Relaxed structures: β-Al0.25Ga1.75O3/β-In0.25Ga1.75O3 on β-Al0.75In0.5Ga0.75O3(010)

Each layer is strained to the substrate's lattice, and an alloy is one ordered cell. In a superlattice, the layers' middles were held while the interfaces relaxed.

Bulk beta-In0.25Ga1.75O3, strained in its (010) plane (In0.25Ga1.75O3), relaxed in r2SCAN:
{"group": "Pm", "cell": {"a": 5.843, "b": 3.086, "c": 12.45, "beta": 102.93}, "sites": [["Ga", "1a", 0.2005, 0, 0.9078], ["Ga", "1a", 0.3227, 0, 0.6632], ["Ga", "1a", 0.7841, 0, 0.0829], ["Ga", "1b", 0.2144, 0.5, 0.4181], ["Ga", "1b", 0.2984, 0.5, 0.1509], ["Ga", "1b", 0.6842, 0.5, 0.8417], ["Ga", "1b", 0.8077, 0.5, 0.6014], ["In", "1a", 0.6829, 0, 0.3421], ["O", "1a", 0.097, 0, 0.1533], ["O", "1a", 0.2699, 0, 0.5018], ["O", "1a", 0.4363, 0, 0.8275], ["O", "1a", 0.5474, 0, 0.162], ["O", "1a", 0.7592, 0, 0.5186], ["O", "1a", 0.8885, 0, 0.8355], ["O", "1b", 0.121, 0.5, 0.6678], ["O", "1b", 0.2475, 0.5, 0.9908], ["O", "1b", 0.4147, 0.5, 0.321], ["O", "1b", 0.5681, 0.5, 0.6783], ["O", "1b", 0.738, 0.5, 0.9999], ["O", "1b", 0.9176, 0.5, 0.3355]]}

A superlattice of the two layers (4 Al, 49 Ga, 3 In and 84 O atoms), relaxed in r2SCAN:
140
Lattice="5.843 0 0 -2.7852 12.1345 0 0 0 21.2548" pbc="T T T"
Al 3.033 4.141 0.039
O 4.329 0.047 1.473
Ga 1.428 1.933 1.466
O 1.663 3.981 1.483
O 4.208 4.134 1.51
Ga 0.029 4.953 1.478
Ga 2.995 7.106 1.47
O -1.233 8.016 1.477
O 1.431 8.167 1.478
Ga 1.652 10.21 1.473
O -1.261 12.103 1.467
Ga 4.411 1.114 2.972
O 0.197 1.996 2.97
O 2.848 2.176 2.975
Al 3.036 4.147 2.995
O 0.108 6.005 2.984
O 2.925 6.041 2.975
Ga 0.005 7.966 2.979
O 0.234 10.016 2.981
O 2.878 10.182 2.977
Ga -1.337 11.055 2.978
O 4.336 0.057 4.48
Ga 1.431 1.955 4.48
O 1.668 3.98 4.48
O 4.21 4.113 4.48
Ga 0.03 4.931 4.48
Ga 2.998 7.106 4.48
O -1.229 8.009 4.48
O 1.43 8.156 4.48
Ga 1.649 10.212 4.48
O -1.261 12.124 4.48
Ga 4.411 1.125 5.973
O 0.191 2.012 5.973
O 2.848 2.179 5.973
Al 3.037 4.146 5.973
O 0.108 6.001 5.973
O 2.931 6.033 5.973
Ga 0.009 7.959 5.973
O 0.236 10.018 5.973
O 2.882 10.175 5.973
Ga -1.337 11.054 5.973
O 4.213 4.126 7.438
O 4.333 0.051 7.466
Ga 1.428 1.932 7.477
O 1.668 3.982 7.46
Ga 0.032 4.946 7.472
Ga 2.997 7.107 7.472
O -1.234 8.019 7.466
O 1.433 8.164 7.465
Ga 1.651 10.214 7.47
O -1.262 12.107 7.477
Al 3.032 4.139 8.899
O 0.134 6.054 8.941
Ga 4.392 1.099 8.976
O 0.19 1.942 8.968
O 2.839 2.154 8.96
O 2.937 6.06 8.994
Ga 0.013 7.998 8.958
O 0.236 10.023 8.962
O 2.875 10.159 8.978
Ga -1.347 11.038 8.975
O 1.608 3.938 10.334
O 4.315 4.093 10.262
Ga 0.061 4.995 10.433
O 4.324 0.024 10.474
Ga 1.379 1.888 10.485
Ga 3.017 7.196 10.459
O -1.195 8.054 10.475
O 1.428 8.193 10.475
Ga 1.65 10.209 10.488
O -1.286 12.07 10.494
In 3.061 4.152 11.943
Ga 4.375 1.024 12.013
O 0.147 1.922 12.003
O 2.764 1.984 12.006
O 0.14 6.029 11.976
O 2.968 6.265 12.036
Ga 0.028 8.008 11.993
O 0.241 10.029 11.996
O 2.868 10.151 12.014
Ga -1.349 11.026 12.012
O 4.316 0.001 13.541
Ga 1.332 1.852 13.55
O 1.544 3.895 13.524
O 4.422 4.058 13.521
Ga 0.09 5.055 13.544
Ga 3.042 7.298 13.548
O -1.151 8.095 13.539
O 1.425 8.225 13.538
Ga 1.65 10.208 13.542
O -1.31 12.038 13.548
Ga 4.35 1.006 15.082
O 0.14 1.86 15.082
O 2.747 1.966 15.082
In 3.038 4.151 15.082
O 0.179 6.089 15.082
O 2.991 6.292 15.082
Ga 0.039 8.047 15.082
O 0.244 10.041 15.082
O 2.865 10.138 15.082
Ga -1.357 11.016 15.082
Ga 1.323 1.831 16.625
O 1.529 3.895 16.625
O 4.427 4.072 16.625
Ga 0.088 5.073 16.625
Ga 3.044 7.298 16.625
O -1.153 8.104 16.625
O 1.43 8.231 16.625
Ga 1.653 10.213 16.625
O -1.313 12.023 16.625
O 1.527 12.133 16.625
O 2.968 6.264 18.14
Ga 4.37 1.013 18.164
O 0.144 1.91 18.174
O 2.76 1.981 18.165
In 3.06 4.147 18.219
O 0.138 6.033 18.203
Ga 0.025 8.013 18.184
O 0.239 10.026 18.184
O 2.862 10.156 18.165
Ga -1.351 11.022 18.171
O 4.319 0.023 19.71
Ga 1.375 1.89 19.7
Ga 3.015 7.19 19.725
O -1.196 8.049 19.708
O 1.427 8.191 19.709
Ga 1.649 10.206 19.699
O -1.288 12.069 19.692
O 1.604 3.937 19.84
Ga 0.058 4.998 19.752
O 4.306 4.101 19.914
Ga 4.39 1.095 21.214
O 0.191 1.935 21.222
O 2.839 2.156 21.231
O 2.933 6.062 21.198
Ga 0.01 7.998 21.234
O 0.234 10.02 21.229
O 2.872 10.162 21.213
Ga -1.347 11.041 21.217
O 0.131 6.053 21.251
